Relaxed surfaces of C3Ti4Ag9 (R-3m)

Miller indices refer to the conventional cell with roughly a = 3.0 Å, c = 91.2 Å. A slab's termination, or an adsorbate's site, needn't be the most stable one. Unless it was free, the lattice is the bulk crystal's, which may come from another functional.

A (0001) slab (9 Ag, 3 C and 4 Ti atoms), relaxed in r2SCAN with the first 11 atoms held:
16
Lattice="3.0291 0 0 -1.5146 2.6233 0 0 0 42.5742" pbc="T T F"
Ag 1.515 0.874 11.903
Ag 0 0 14.179
Ag 0 1.749 16.456
Ag 1.515 0.874 18.733
Ag 0 0 21.008
Ag 0 1.749 23.319
Ti 1.515 0.874 25.643
C 0 0 26.704
Ti 0 1.749 28.066
C 1.515 0.874 29.272
Ti 0 0 30.477
Ag 0 0 7.393
Ag 0 1.749 9.643
C 0 1.749 31.843
Ti 1.515 0.874 32.892
Ag 0 0 35.163

A (0001) slab (9 Ag, 3 C and 4 Ti atoms), relaxed in r2SCAN with the first 12 atoms held:
16
Lattice="3.0291 0 0 -1.5146 2.6233 0 0 0 42.6092" pbc="T T F"
Ag 1.515 0.874 11.904
Ag 0 0 14.18
Ag 0 1.749 16.458
Ag 1.515 0.874 18.733
Ag 0 0 21.043
Ti 0 1.749 23.367
C 1.515 0.874 24.428
Ti 0 0 25.79
C 0 1.749 26.996
Ti 1.515 0.874 28.202
C 0 0 29.564
Ti 0 1.749 30.625
Ag 0 0 7.395
Ag 0 1.749 9.642
Ag 1.515 0.874 32.931
Ag 0 0 35.21
